Relaxed structures from a DFT study of B on O's site in HfZrO4 (P21)

They can include metastable forms and reference structures, such as a clean host or a free molecule. Learned potentials proposed many of the starting structures, and made any amorphous part.

A periodic cell (BHf32O127Zr32, charge -2, atomic moments summing to 0.6 μB), relaxed in r2SCAN:
192
Lattice="10.1016 -10.1551 -0.0009 -10.1016 -10.1551 0.0009 -10.097 0 -10.5312" pbc="T T T"
Hf -13.975 -15.227 -10.354
Hf -8.94 -15.213 -10.358
Hf -19.109 -10.166 -10.363
Hf -13.989 -10.154 -10.353
Hf -3.862 -10.156 -10.353
Hf -8.928 -10.141 -10.36
Hf -13.984 -5.083 -10.347
Hf -8.921 -5.044 -10.337
O -7.981 -1.915 -9.964
O -2.931 -12.011 -9.884
O -7.9 -17.024 -9.828
O -12.946 -11.944 -9.83
O -7.902 -11.948 -9.84
O -12.958 -6.884 -9.833
O -7.906 -6.884 -9.837
O -2.865 -6.87 -9.841
O -0.302 -8.812 -9.381
O -5.256 -13.965 -9.329
O -10.29 -13.926 -9.336
O -0.386 -11.45 -9.274
O -15.346 -8.886 -9.318
O -10.3 -8.869 -9.33
O -5.248 -8.882 -9.328
O -10.292 -3.791 -9.325
O -5.236 -3.807 -9.336
O -10.306 -16.453 -9.163
O -15.341 -11.443 -9.166
O -5.236 -16.504 -9.115
O -10.28 -11.403 -9.132
O -5.254 -11.42 -9.123
O -10.284 -6.33 -9.129
O -5.231 -6.344 -9.118
O -12.984 -14.516 -8.611
O -7.946 -14.517 -8.607
O -2.888 -14.531 -8.606
O -12.996 -9.451 -8.603
O -2.884 -9.469 -8.618
O -7.95 -9.449 -8.604
O -7.932 -4.387 -8.611
B 1.79 -9.906 -8.231
Zr -8.895 -17.758 -8.079
Zr -13.983 -12.682 -8.061
Zr -8.918 -12.671 -8.068
Zr -3.85 -12.674 -8.073
Zr -8.915 -7.593 -8.07
Zr -3.852 -7.625 -8.065
Zr -8.857 -2.343 -8.1
Zr -13.968 -7.607 -8.046
Zr -1.067 -10.126 -7.776
Zr -11.275 -15.216 -7.733
Zr -6.233 -15.219 -7.725
Zr -16.327 -10.2 -7.693
Zr -11.286 -10.138 -7.731
Zr -6.232 -10.14 -7.735
Zr -11.239 -5.016 -7.739
Zr -6.246 -5.049 -7.726
O -7.198 -17.06 -7.167
O -12.25 -11.992 -7.199
O -7.208 -11.981 -7.19
O -2.155 -11.985 -7.205
O -12.247 -6.899 -7.198
O -7.2 -6.923 -7.198
O -2.158 -6.895 -7.192
O -7.031 -2.081 -7.228
O -9.913 -13.942 -6.674
O -4.868 -13.947 -6.67
O -9.915 -8.867 -6.676
O -4.872 -8.884 -6.672
O -9.877 -3.758 -6.663
O -4.822 -3.831 -6.652
O -14.918 -8.85 -6.61
O 0.196 -8.825 -6.591
O -9.926 -16.469 -6.451
O -4.844 -16.473 -6.468
O -9.902 -11.406 -6.476
O -4.856 -11.41 -6.466
O -4.845 -6.359 -6.456
O -9.898 -6.319 -6.475
O -14.904 -11.442 -6.43
O 0.159 -11.403 -6.446
O -7.253 -14.482 -5.963
O -2.186 -14.485 -5.973
O -12.286 -9.417 -5.961
O -7.251 -9.413 -5.963
O -2.195 -9.394 -5.983
O -2.188 -4.339 -5.954
O -7.195 -4.423 -5.911
O 2.976 -9.441 -5.791
Hf -6.204 -17.767 -5.421
Hf -11.28 -12.684 -5.441
Hf -6.22 -12.678 -5.438
Hf -1.17 -12.679 -5.45
Hf -11.278 -7.596 -5.45
Hf -6.224 -7.605 -5.438
Hf -1.17 -7.608 -5.43
Hf -6.197 -2.567 -5.422
Hf -8.928 -15.23 -5.095
Hf -3.869 -15.217 -5.103
Hf -13.985 -10.131 -5.089
Hf -8.933 -10.142 -5.103
Hf -3.859 -10.138 -5.114
Hf 1.207 -10.13 -5.123
Hf -8.928 -5.053 -5.107
Hf -3.87 -5.084 -5.096
O -2.85 -17.019 -4.575
O 2.198 -11.976 -4.607
O -7.905 -11.944 -4.577
O -2.85 -11.939 -4.573
O -7.91 -6.884 -4.57
O -2.856 -6.879 -4.554
O 2.204 -6.873 -4.554
O -2.844 -1.792 -4.559
O -5.245 -13.947 -4.073
O -0.199 -13.941 -4.063
O -10.295 -8.867 -4.083
O -5.245 -8.876 -4.071
O -0.192 -3.796 -4.071
O -0.198 -8.87 -4.046
O 4.87 -8.858 -4.013
O -5.233 -3.816 -4.047
O -5.219 -16.483 -3.861
O -0.187 -16.48 -3.878
O -10.291 -11.412 -3.891
O -5.236 -11.409 -3.871
O -0.169 -11.404 -3.865
O 4.87 -11.411 -3.854
O -5.238 -6.345 -3.852
O -0.177 -6.337 -3.853
O -2.888 -19.58 -3.355
O -2.891 -14.503 -3.353
O -7.945 -14.524 -3.342
O 2.151 -14.524 -3.334
O -7.955 -9.451 -3.337
O 2.128 -9.468 -3.3
O -2.897 -9.448 -3.343
O -2.886 -4.368 -3.341
Zr -3.873 -17.753 -2.788
Zr -8.929 -12.674 -2.808
Zr -3.873 -12.667 -2.808
Zr 1.186 -12.667 -2.811
Zr -8.928 -7.595 -2.809
Zr -3.877 -7.612 -2.793
Zr 1.183 -7.606 -2.788
Zr -3.876 -2.527 -2.797
Zr -6.238 -15.22 -2.47
Zr -1.179 -15.195 -2.481
Zr -11.291 -10.138 -2.485
Zr -6.249 -10.149 -2.464
Zr -1.176 -10.133 -2.472
Zr 3.869 -10.132 -2.459
Zr -6.242 -5.076 -2.454
Zr -1.182 -5.075 -2.465
O -7.189 -12.004 -1.962
O -2.166 -17.021 -1.947
O -2.155 -11.982 -1.933
O 2.892 -11.989 -1.929
O -7.212 -6.924 -1.921
O -2.157 -6.921 -1.928
O 2.907 -6.921 -1.928
O -2.182 -1.82 -1.934
O -4.867 -13.954 -1.412
O 0.181 -13.937 -1.405
O -9.96 -8.854 -1.435
O -4.889 -8.888 -1.401
O 0.176 -8.874 -1.388
O 5.229 -8.871 -1.388
O -4.873 -3.806 -1.397
O 0.178 -3.808 -1.408
O -9.931 -11.43 -1.272
O -4.857 -16.489 -1.195
O 0.207 -16.47 -1.224
O -4.851 -11.417 -1.214
O 0.193 -11.405 -1.201
O 5.227 -11.411 -1.204
O -4.866 -6.351 -1.186
O 0.198 -6.338 -1.191
O -2.2 -14.481 -0.701
O 2.845 -14.491 -0.697
O -7.277 -9.435 -0.666
O -2.212 -9.411 -0.7
O 2.849 -9.409 -0.687
O 7.871 -9.397 -0.735
O -2.211 -4.374 -0.703
O 2.866 -4.368 -0.71
Hf -1.187 -17.728 -0.198
Hf -6.228 -12.703 -0.184
Hf -1.178 -12.675 -0.174
Hf 3.88 -12.688 -0.167
Hf -6.241 -7.642 -0.15
Hf -1.179 -7.603 -0.167
Hf 3.881 -7.605 -0.16
Hf -1.197 -2.549 -0.193

A periodic cell (BHf32O127Zr32, atomic moments summing to 0.7 μB), relaxed in r2SCAN:
192
Lattice="10.1016 -10.1551 -0.0009 -10.1016 -10.1551 0.0009 -10.097 0 -10.5312" pbc="T T T"
Hf -13.976 -15.226 -10.372
Hf -8.951 -15.176 -10.396
Hf -19.092 -10.178 -10.363
Hf -13.985 -10.151 -10.355
Hf -8.917 -10.155 -10.367
Hf -3.867 -10.153 -10.369
Hf -13.977 -5.081 -10.354
Hf -8.924 -5.059 -10.349
O -7.885 -16.983 -9.861
O -2.906 -11.992 -9.875
O -7.914 -1.795 -9.875
O -7.901 -11.964 -9.836
O -12.949 -11.94 -9.831
O -12.954 -6.887 -9.846
O -7.891 -6.866 -9.835
O -2.857 -6.876 -9.846
O -10.287 -8.877 -9.361
O -0.205 -8.832 -9.364
O -5.257 -13.961 -9.331
O -10.296 -13.917 -9.339
O -0.34 -11.475 -9.254
O -15.371 -8.895 -9.317
O -5.237 -8.874 -9.332
O -10.284 -3.801 -9.333
O -5.232 -3.802 -9.343
O -10.325 -16.429 -9.192
O -5.231 -16.501 -9.124
O -15.336 -11.433 -9.148
O -10.272 -11.406 -9.126
O -5.246 -11.413 -9.135
O -10.278 -6.343 -9.136
O -5.23 -6.335 -9.133
O -7.962 -14.552 -8.608
O -12.991 -14.518 -8.618
O -2.887 -14.528 -8.616
O -7.937 -9.452 -8.612
O -2.878 -9.46 -8.625
O -12.991 -9.45 -8.617
O -7.924 -4.346 -8.622
Zr -8.88 -17.557 -8.124
Zr -13.976 -12.675 -8.07
Zr -8.914 -12.684 -8.063
Zr -3.866 -12.679 -8.085
Zr -13.964 -7.61 -8.059
Zr -8.911 -7.607 -8.077
Zr -3.866 -7.603 -8.082
Zr -8.905 -2.4 -8.075
B 1.555 -9.749 -7.942
Zr -1.151 -10.195 -7.8
Zr -11.308 -15.206 -7.742
Zr -6.216 -15.199 -7.729
Zr -16.355 -10.198 -7.708
Zr -11.28 -10.146 -7.741
Zr -6.224 -10.14 -7.736
Zr -11.249 -5.047 -7.749
Zr -6.249 -5.05 -7.739
O -7.187 -17.026 -7.168
O -12.246 -11.999 -7.201
O -7.198 -11.984 -7.197
O -2.168 -11.986 -7.207
O -12.246 -6.91 -7.203
O -7.194 -6.919 -7.203
O -2.15 -6.91 -7.198
O -7.093 -1.991 -7.203
O 0.615 -9.113 -6.954
O -9.915 -13.988 -6.679
O -4.859 -13.945 -6.669
O -14.945 -8.87 -6.657
O -9.912 -8.887 -6.685
O -4.834 -8.883 -6.672
O -9.889 -3.795 -6.674
O -4.836 -3.809 -6.66
O -4.834 -16.481 -6.473
O -14.931 -11.413 -6.471
O -9.896 -11.43 -6.469
O -4.844 -11.406 -6.467
O -9.892 -6.341 -6.478
O -4.838 -6.347 -6.467
O 0.138 -11.46 -6.419
O 0.177 -6.41 -6.45
O -7.252 -14.473 -5.97
O -2.191 -14.496 -5.98
O -12.292 -9.418 -5.972
O -7.236 -9.411 -5.964
O -2.093 -9.382 -6.012
O -2.194 -4.351 -5.964
O 2.981 -9.47 -5.854
O -7.205 -4.396 -5.931
Hf -11.272 -7.608 -5.453
Hf -6.188 -17.767 -5.433
Hf -11.274 -12.696 -5.439
Hf -6.214 -12.674 -5.444
Hf -1.178 -12.717 -5.432
Hf -6.213 -7.606 -5.443
Hf -1.247 -7.568 -5.394
Hf -6.19 -2.56 -5.436
Hf -8.916 -15.24 -5.102
Hf -3.869 -15.221 -5.105
Hf -8.922 -10.151 -5.106
Hf 1.254 -10.217 -5.089
Hf -13.977 -10.138 -5.101
Hf -3.838 -10.132 -5.122
Hf -8.919 -5.071 -5.111
Hf -3.894 -5.054 -5.102
O -2.843 -17.02 -4.574
O 2.213 -12.002 -4.577
O -7.887 -11.941 -4.568
O -2.831 -11.914 -4.569
O -7.896 -6.886 -4.574
O 2.223 -6.872 -4.571
O -2.858 -6.845 -4.557
O -2.846 -1.796 -4.578
O -0.121 -8.872 -4.207
O -0.189 -13.957 -4.064
O -5.244 -13.941 -4.072
O -10.284 -8.878 -4.086
O -5.221 -8.874 -4.077
O -5.242 -3.806 -4.05
O -0.185 -3.807 -4.08
O 4.878 -8.86 -4.041
O -5.219 -16.484 -3.871
O -0.182 -16.493 -3.882
O -10.281 -11.421 -3.881
O -5.211 -11.392 -3.872
O 4.877 -11.413 -3.87
O -5.227 -6.339 -3.861
O -0.183 -6.346 -3.859
O -0.146 -11.422 -3.836
O -2.881 -19.588 -3.356
O -7.946 -14.53 -3.357
O -2.883 -14.497 -3.362
O -2.844 -9.397 -3.393
O -2.885 -4.36 -3.353
O 2.151 -14.544 -3.332
O -7.942 -9.451 -3.331
O 2.159 -9.474 -3.323
Zr -3.865 -17.755 -2.801
Zr -8.92 -12.683 -2.813
Zr -3.873 -12.671 -2.803
Zr 1.198 -12.693 -2.786
Zr -8.919 -7.596 -2.812
Zr -3.888 -7.605 -2.78
Zr 1.2 -7.613 -2.82
Zr -3.866 -2.528 -2.802
Zr -6.236 -15.218 -2.474
Zr -1.181 -15.213 -2.487
Zr -6.244 -10.156 -2.469
Zr -1.177 -10.156 -2.488
Zr -11.281 -10.14 -2.487
Zr 3.888 -10.137 -2.463
Zr -6.237 -5.075 -2.461
Zr -1.181 -5.071 -2.471
O -2.157 -17.04 -1.939
O -7.197 -11.99 -1.942
O -2.16 -11.968 -1.932
O 2.9 -11.978 -1.926
O -7.196 -6.933 -1.928
O -2.161 -6.913 -1.942
O 2.901 -6.914 -1.936
O -2.161 -1.825 -1.942
O 0.165 -8.884 -1.453
O -4.869 -13.954 -1.415
O 0.172 -13.947 -1.407
O -9.937 -8.868 -1.428
O -4.893 -8.888 -1.405
O 5.241 -8.873 -1.397
O -4.868 -3.805 -1.401
O 0.176 -3.802 -1.416
O -4.857 -16.489 -1.207
O 0.211 -16.481 -1.226
O -9.906 -11.417 -1.238
O -4.854 -11.418 -1.206
O 0.196 -11.418 -1.191
O 5.244 -11.411 -1.212
O -4.858 -6.348 -1.195
O 0.201 -6.343 -1.205
O -2.203 -14.478 -0.711
O 2.841 -14.471 -0.713
O -2.217 -9.415 -0.722
O 2.853 -9.406 -0.699
O 7.896 -9.407 -0.719
O -2.207 -4.365 -0.711
O 2.848 -4.333 -0.718
O -7.279 -9.429 -0.612
Hf -1.177 -17.749 -0.199
Hf -6.225 -12.695 -0.174
Hf -1.184 -12.671 -0.17
Hf 3.885 -12.683 -0.176
Hf -6.224 -7.623 -0.155
Hf -1.177 -7.613 -0.189
Hf 3.879 -7.607 -0.171
Hf -1.196 -2.557 -0.197

A periodic cell (BHf32O127Zr32, charge +2, atomic moments summing to 0.6 μB), relaxed in r2SCAN:
192
Lattice="10.1016 -10.1551 -0.0009 -10.1016 -10.1551 0.0009 -10.097 0 -10.5312" pbc="T T T"
Hf -13.976 -15.241 -10.373
Hf -8.951 -15.174 -10.397
Hf -19.087 -10.185 -10.429
Hf -13.958 -10.16 -10.363
Hf -3.865 -10.148 -10.361
Hf -8.922 -5.07 -10.355
Hf -8.916 -10.154 -10.35
Hf -13.97 -5.08 -10.346
O -7.889 -16.982 -9.831
O -7.888 -11.96 -9.818
O -12.92 -11.942 -9.817
O -2.84 -11.946 -9.824
O -12.952 -6.887 -9.822
O -7.89 -6.864 -9.828
O -2.861 -6.896 -9.845
O -7.821 -1.664 -9.761
O -10.137 -18.986 -9.328
O -5.248 -13.96 -9.319
O -10.291 -13.917 -9.321
O -15.383 -8.922 -9.321
O -10.293 -8.874 -9.333
O -5.224 -8.878 -9.326
O -10.273 -3.783 -9.326
O -5.232 -3.816 -9.333
O -10.367 -16.42 -9.202
O -15.265 -11.472 -9.151
O -5.23 -16.512 -9.111
O -10.262 -11.402 -9.106
O -5.218 -11.415 -9.125
O -0.177 -11.413 -9.148
O -10.275 -6.335 -9.131
O -5.231 -6.34 -9.128
O -7.974 -14.568 -8.593
O -12.994 -14.54 -8.611
O -2.88 -14.515 -8.609
O -13.013 -9.457 -8.598
O -7.927 -9.442 -8.606
O -2.846 -9.434 -8.615
O -7.927 -4.342 -8.618
Zr -8.918 -17.479 -8.116
Zr -13.925 -12.721 -8.057
Zr -3.868 -12.681 -8.063
Zr -8.906 -7.608 -8.061
Zr -3.864 -7.59 -8.071
Zr -8.91 -12.678 -8.048
Zr -13.962 -7.621 -8.048
Zr -8.894 -2.505 -8.038
Zr -16.241 -10.277 -7.803
Zr -1.195 -10.19 -7.759
Zr -11.302 -15.187 -7.718
Zr -6.221 -15.193 -7.725
Zr -11.277 -10.143 -7.73
Zr -6.216 -10.14 -7.724
Zr -11.266 -5.067 -7.739
Zr -6.233 -5.058 -7.73
B 1.813 -9.442 -7.284
O -12.236 -11.999 -7.184
O -7.188 -11.984 -7.186
O -2.149 -11.975 -7.194
O -12.259 -6.904 -7.189
O -7.194 -6.91 -7.189
O -2.133 -6.917 -7.184
O -7.117 -1.968 -7.19
O -7.202 -16.998 -7.146
O 0.499 -9.025 -6.793
O -9.912 -13.965 -6.656
O -4.854 -13.95 -6.657
O -15.048 -8.888 -6.665
O -9.918 -8.885 -6.669
O -4.824 -8.883 -6.661
O -9.902 -3.815 -6.667
O -4.846 -3.809 -6.645
O -9.921 -16.514 -6.459
O -4.834 -16.486 -6.459
O -14.944 -11.411 -6.482
O -4.834 -11.411 -6.455
O -9.901 -6.348 -6.466
O -4.835 -6.342 -6.463
O 0.176 -11.459 -6.411
O -9.897 -11.417 -6.449
O 2.706 -9.478 -6.114
O -7.241 -14.469 -5.958
O -2.195 -14.49 -5.972
O -12.326 -9.397 -5.973
O -7.234 -9.411 -5.957
O -2.087 -9.397 -5.974
O -2.203 -4.334 -5.961
O -7.227 -4.376 -5.935
Hf -6.183 -17.703 -5.427
Hf -11.265 -12.687 -5.419
Hf -6.21 -12.673 -5.429
Hf -1.182 -12.736 -5.423
Hf -11.273 -7.611 -5.439
Hf -6.21 -7.611 -5.432
Hf -1.226 -7.567 -5.387
Hf -6.208 -2.567 -5.421
Hf -8.91 -15.223 -5.091
Hf -3.867 -15.21 -5.09
Hf -13.983 -10.147 -5.092
Hf -8.916 -10.149 -5.089
Hf -3.848 -10.138 -5.096
Hf -8.921 -5.089 -5.093
Hf -3.891 -5.059 -5.087
Hf 1.108 -10.264 -4.931
O -2.849 -17.019 -4.559
O -7.884 -11.944 -4.551
O -2.83 -11.931 -4.561
O -7.894 -6.891 -4.56
O -2.843 -6.856 -4.553
O 2.208 -6.883 -4.569
O -2.846 -1.781 -4.565
O 2.209 -11.986 -4.534
O -0.184 -13.968 -4.055
O -5.241 -13.943 -4.056
O -10.297 -8.886 -4.074
O -5.228 -8.875 -4.062
O -0.199 -8.883 -4.081
O 4.823 -8.877 -4.088
O -0.185 -3.806 -4.066
O -5.244 -3.807 -4.043
O -5.241 -16.487 -3.881
O -0.184 -16.505 -3.868
O -10.274 -11.424 -3.854
O -5.213 -11.393 -3.853
O 4.872 -11.419 -3.868
O -5.22 -6.341 -3.853
O -0.175 -6.342 -3.86
O -0.175 -11.448 -3.793
O 2.181 -9.45 -3.364
O -2.876 -9.422 -3.354
O -2.912 -19.59 -3.34
O 2.157 -14.554 -3.321
O -7.94 -14.526 -3.346
O -2.884 -14.509 -3.348
O -7.94 -9.451 -3.314
O -2.885 -4.36 -3.343
Zr -3.867 -17.75 -2.8
Zr -8.911 -12.691 -2.806
Zr -3.866 -12.674 -2.792
Zr -8.912 -7.601 -2.8
Zr -3.879 -7.604 -2.773
Zr 1.191 -7.597 -2.793
Zr -3.863 -2.531 -2.792
Zr 1.213 -12.732 -2.747
Zr -6.234 -15.214 -2.459
Zr -1.189 -15.233 -2.472
Zr -11.303 -10.147 -2.49
Zr -6.235 -10.147 -2.457
Zr 3.891 -10.146 -2.452
Zr -6.222 -5.074 -2.452
Zr -1.182 -5.064 -2.464
Zr -1.201 -10.139 -2.429
O -2.159 -17.067 -1.918
O -7.223 -11.963 -1.892
O -2.169 -11.963 -1.905
O 2.906 -11.975 -1.912
O -7.194 -6.921 -1.908
O -2.156 -6.908 -1.922
O 2.895 -6.901 -1.922
O -2.154 -1.834 -1.924
O -4.87 -13.954 -1.403
O 0.169 -13.968 -1.394
O -9.937 -8.891 -1.429
O -4.886 -8.882 -1.389
O 0.187 -8.883 -1.409
O 5.247 -8.877 -1.404
O -4.862 -3.803 -1.387
O 0.179 -3.8 -1.404
O -4.86 -16.492 -1.211
O 0.211 -16.503 -1.213
O -9.91 -11.426 -1.201
O -4.86 -11.419 -1.193
O 0.201 -11.427 -1.174
O 5.259 -11.411 -1.198
O -4.849 -6.341 -1.188
O 0.203 -6.338 -1.202
O -2.203 -14.487 -0.702
O 2.839 -14.462 -0.705
O -2.204 -9.401 -0.694
O 2.856 -9.409 -0.704
O 7.927 -9.427 -0.685
O -2.198 -4.345 -0.691
O 2.838 -4.306 -0.707
O -7.282 -9.391 -0.589
Hf -1.169 -17.768 -0.177
Hf -6.215 -12.699 -0.166
Hf -1.173 -12.681 -0.158
Hf 3.89 -12.683 -0.163
Hf -6.215 -7.602 -0.157
Hf -1.165 -7.6 -0.166
Hf 3.878 -7.613 -0.163
Hf -1.192 -2.556 -0.17

A periodic cell (BHf16O63Zr16, charge +1), relaxed in r2SCAN:
96
Lattice="-0.0046 0 10.5321 10.0993 0 5.2652 -0.0023 10.1551 5.266" pbc="T T T"
O 0.144 1.229 1.295
B 1.24 0.609 2.397
Zr 1.258 2.851 2.471
Zr 3.826 0.019 2.828
O 2.98 3.282 3.385
O 0.49 1.102 3.621
O 5.249 1.282 3.88
O 0.155 6.318 3.865
O 0.176 3.783 4.109
O 2.906 0.702 4.603
O 7.938 0.725 4.595
O 2.843 5.836 4.562
Hf 3.914 2.556 5.133
Hf 6.229 0.003 5.434
Hf 1.177 5.098 5.475
O 2.171 8.303 5.932
O 2.223 3.294 5.978
O 7.256 3.269 5.971
O 4.879 1.279 6.493
O 4.856 6.357 6.473
O 4.88 3.817 6.677
O 2.167 0.682 7.216
O 7.258 0.719 7.164
O 2.153 5.813 7.2
O 7.211 5.821 7.184
Zr 1.189 2.538 7.718
Zr 6.245 2.548 7.735
Zr 6.193 7.647 7.728
Zr 1.133 7.747 7.716
Zr 3.884 0.012 8.086
Zr 3.838 5.092 8.062
Zr 8.885 5.084 8.056
O 2.904 3.218 8.605
O 7.957 3.231 8.611
O 2.899 8.321 8.614
O 7.904 8.345 8.601
O 0.161 1.248 9.096
O 0.183 6.364 9.12
O 5.224 6.369 9.136
O 5.249 1.276 9.161
O 0.217 3.804 9.313
O 5.252 3.821 9.34
O 5.215 8.931 9.3
O 0.139 8.849 9.388
O 7.96 0.759 9.817
O 2.861 5.817 9.842
O 7.869 5.774 9.823
O 2.849 0.723 9.932
Hf 8.864 7.575 10.338
Hf 3.882 2.561 10.376
Hf 8.856 2.579 10.405
Hf 3.877 7.625 10.35
Hf 6.225 0.025 10.706
Hf 1.152 5.121 10.651
Hf 6.183 5.102 10.711
Hf 1.219 10.096 10.727
O 2.228 3.336 11.22
O 2.188 8.3 11.245
O 7.155 8.309 11.193
O 7.241 3.304 11.259
O 9.962 1.276 11.615
O 9.888 6.338 11.736
O 4.811 1.279 11.778
O 4.82 6.366 11.752
O 9.722 8.813 11.796
O 4.871 3.823 11.946
O 4.837 8.91 11.934
O 9.907 3.802 11.953
O 7.221 0.761 12.434
O 2.108 5.704 12.488
O 7.189 5.789 12.461
Zr 6.211 2.568 13.033
Zr 1.176 7.586 13.013
Zr 6.209 7.63 12.99
Zr 3.882 5.114 13.349
Zr 8.926 5.111 13.321
Zr 8.909 10.071 13.319
O 7.956 3.238 13.907
O 2.876 8.347 13.892
O 7.924 8.308 13.872
O 5.233 6.367 14.415
O 0.17 8.838 14.545
O 5.277 3.829 14.61
O 5.249 8.903 14.595
O 7.904 5.808 15.103
Hf 8.931 2.544 15.592
Hf 3.893 7.614 15.629
Hf 8.898 7.598 15.658
Hf 1.169 10.006 15.867
Hf 6.234 5.081 15.981
O 7.238 8.4 16.504
O 9.902 6.363 17
O 9.843 3.837 17.131
O 4.835 8.911 17.185
O 9.923 8.883 17.222
Zr 8.897 10.147 18.566

A periodic cell (BHf16O63Zr16, charge +3), relaxed in r2SCAN:
96
Lattice="-0.0046 0 10.5321 10.0993 0 5.2652 -0.0023 10.1551 5.266" pbc="T T T"
Zr 1.13 2.616 2.519
O 2.876 3.237 3.358
O 0.196 1.269 3.87
O 5.262 1.27 3.94
O 0.147 6.335 3.863
O 0.185 3.816 4.056
O 2.778 0.756 4.527
O 2.808 5.838 4.546
O 7.916 0.719 4.594
Hf 3.863 2.556 5.119
Hf 1.142 5.091 5.436
Hf 6.239 0 5.487
O 2.171 3.284 5.977
O 7.242 3.274 5.968
O 2.121 8.347 5.968
O 4.831 1.261 6.494
O 9.998 1.265 6.51
O 4.824 6.356 6.455
O 4.845 3.811 6.65
O 2.151 0.718 7.246
O 7.204 0.721 7.215
O 2.132 5.804 7.18
O 7.175 5.786 7.178
Zr 1.136 2.548 7.723
Zr 6.225 2.561 7.725
Zr 1.149 7.611 7.738
Zr 6.193 7.595 7.742
Zr 3.856 5.128 8.011
Zr 8.885 5.084 8.046
Zr 8.901 0.009 8.114
Zr 3.926 10.045 8.311
O 7.941 3.224 8.611
O 2.867 3.26 8.609
O 7.852 8.341 8.617
O 2.858 8.278 8.66
O 0.151 1.225 9.122
O 0.177 6.339 9.146
O 5.192 6.372 9.131
O 5.131 1.318 9.218
O 0.176 3.786 9.336
O 5.297 3.894 9.261
O 0.179 8.889 9.346
O 5.209 8.858 9.431
O 2.859 5.742 9.849
O 7.871 5.804 9.812
O 7.889 0.737 9.863
O 2.765 0.798 10.157
Hf 3.916 2.786 10.273
Hf 8.9 2.559 10.371
Hf 3.827 7.542 10.427
Hf 8.837 7.561 10.365
Hf 1.153 5.062 10.708
Hf 6.226 5.099 10.722
Hf 1.122 10.146 10.749
O 7.22 3.268 11.248
O 2.203 3.282 11.28
O 7.209 8.336 11.258
O 2.183 8.377 11.264
B 3.039 0.797 11.515
O 9.87 6.351 11.745
O 4.337 1.256 11.826
O 9.846 1.265 11.751
O 4.847 6.331 11.76
O 4.871 3.799 11.906
O 9.88 3.813 11.925
O 9.847 8.886 11.941
O 4.85 8.88 11.995
O 2.151 5.814 12.44
O 7.009 0.717 12.455
O 7.206 5.781 12.457
Zr 1.148 7.608 13.007
Zr 6.227 7.598 13.039
Zr 6.248 2.592 13.062
Zr 3.834 5.076 13.338
Zr 8.915 5.091 13.34
Zr 3.886 10.138 13.298
O 7.924 3.233 13.901
O 2.791 8.431 13.942
O 7.907 8.356 13.913
O 5.187 6.35 14.406
O 5.218 3.814 14.593
O 0.053 8.84 14.563
O 5.183 8.888 14.616
O 7.871 5.83 15.084
Hf 3.814 7.608 15.637
Hf 8.928 7.599 15.635
Hf 8.924 2.527 15.651
Hf 0.923 10.021 15.912
Hf 6.257 10.064 15.94
Hf 6.204 5.085 15.958
O 7.241 8.364 16.495
O 9.881 6.335 17.001
O 9.897 3.807 17.202
O 4.848 8.91 17.238
O 9.881 8.882 17.212
Zr 8.811 10.152 18.574
